Relaxed surfaces of Hf2MoIn (Fm-3m)

Miller indices refer to the conventional cell with roughly a = 6.8 Å. A slab's termination, or an adsorbate's site, needn't be the most stable one. Unless it was free, the lattice is the bulk crystal's, which may come from another functional.

A (110) slab (8 Hf, 4 In and 4 Mo atoms), relaxed in RPBE:
16
Lattice="4.8701 0 0 0 6.8874 0 0 0 22.3052" pbc="T T F"
In 0 3.444 7.083
Mo 0 0 7.638
Hf 2.435 1.671 7.624
Hf 2.435 5.217 7.624
Hf 0 1.71 9.796
Hf 0 5.178 9.796
Mo 2.435 3.444 9.892
In 2.435 0 10.132
In 0 3.444 12.173
Mo 0 0 12.413
Hf 2.435 1.734 12.509
Hf 2.435 5.153 12.509
Hf 0 1.773 14.681
Mo 2.435 3.444 14.667
Hf 0 5.114 14.681
In 2.435 0 15.222

A (110) slab with H added as an adsorbate (1 H, 16 Hf, 8 In and 8 Mo atoms), relaxed in RPBE with the first 16 atoms held:
33
Lattice="4.8701 6.8874 0 -4.8701 6.8874 0 0 0 22.3052" pbc="T T F"
In 0 3.444 5.833
In 0 10.331 5.833
Mo 0 0 6.388
Hf -2.435 5.217 6.374
Hf 2.435 5.217 6.374
Mo 0 6.887 6.388
Hf -2.435 8.558 6.374
Hf 2.435 8.558 6.374
Hf 0 1.71 8.546
Hf 0 5.178 8.546
Hf 0 8.597 8.546
Hf 0 12.065 8.546
Mo -2.435 3.444 8.642
Mo 2.435 3.444 8.642
In -2.435 6.887 8.882
In 2.435 6.887 8.882
In 0.016 3.444 10.938
In 0.061 10.331 10.947
Hf 2.464 5.143 11.248
Hf -2.413 5.171 11.243
Mo -4.857 6.893 11.153
Mo 0.013 6.882 11.153
Hf -2.406 8.632 11.248
Hf 2.457 8.604 11.243
Hf 0.005 8.642 13.429
Mo -2.396 10.331 13.416
Mo 2.416 10.331 13.382
Hf 0.005 12.02 13.429
Hf 0.01 1.792 13.467
Hf 0.01 5.096 13.467
In -2.435 6.888 13.949
In 2.435 6.887 13.949
H -0.875 3.444 14.508

A (110) slab with H added as an adsorbate (1 H, 16 Hf, 8 In and 8 Mo atoms), relaxed in RPBE with the first 16 atoms held:
33
Lattice="4.8701 6.8874 0 -4.8701 6.8874 0 0 0 22.3052" pbc="T T F"
In 0 3.444 5.833
In 0 10.331 5.833
Mo 0 0 6.388
Hf -2.435 5.217 6.374
Hf 2.435 5.217 6.374
Mo 0 6.887 6.388
Hf -2.435 8.558 6.374
Hf 2.435 8.558 6.374
Hf 0 1.71 8.546
Hf 0 5.178 8.546
Hf 0 8.597 8.546
Hf 0 12.065 8.546
Mo -2.435 3.444 8.642
Mo 2.435 3.444 8.642
In -2.435 6.887 8.882
In 2.435 6.887 8.882
In 0 3.444 10.93
In 0 10.331 10.928
Mo 0 6.899 11.141
Mo 0 13.763 11.141
Hf -2.436 5.152 11.253
Hf 2.436 5.152 11.253
Hf -2.434 8.623 11.253
Hf 2.434 8.623 11.253
Hf 0 1.732 13.423
Hf 0 5.156 13.423
Hf 0 8.674 13.431
Mo -2.41 10.331 13.421
Mo 2.41 10.331 13.421
Hf 0 11.989 13.431
In -2.435 6.887 13.981
In 2.435 6.887 13.981
H 0 3.444 14.573
